Relaxed surfaces of HgP2 (P63/mmc)

Miller indices refer to the conventional cell with roughly a = 3.3 Å, c = 15.4 Å. A slab's termination, or an adsorbate's site, needn't be the most stable one. Unless it was free, the lattice is the bulk crystal's, which may come from another functional.

A (0001) slab (4 Hg and 8 P atoms), relaxed in r2SCAN+rVV10:
12
Lattice="3.2578 0 0 0 5.6426 0 0 0 28.3871" pbc="T T F"
Hg 0 5.602 6.921
P 0 1.916 9.89
P 1.629 4.698 9.915
P 1.629 0.958 11.103
P 0 3.774 11.157
Hg 1.629 2.8 14.202
Hg 0 5.621 14.185
P 1.629 0.953 17.23
P 0 3.78 17.284
P 0 1.877 18.472
P 1.629 4.737 18.498
Hg 1.629 2.781 21.466

A (0001) slab (4 Hg and 8 P atoms), relaxed in r2SCAN+rVV10 with the first 6 atoms held:
12
Lattice="3.2578 0 0 -1.6289 2.8213 0 0 0 39.6975" pbc="T T F"
P 0 1.881 14.194
P 1.629 0.94 15.444
Hg 0 0 18.38
P 1.629 0.94 21.317
P 0 1.881 22.567
Hg 0 0 25.504
P 1.629 0.94 6.879
P 0 1.881 8.106
Hg 0 0 11.186
P 0 1.881 28.56
P 1.629 0.94 29.789
Hg 0 0 32.653
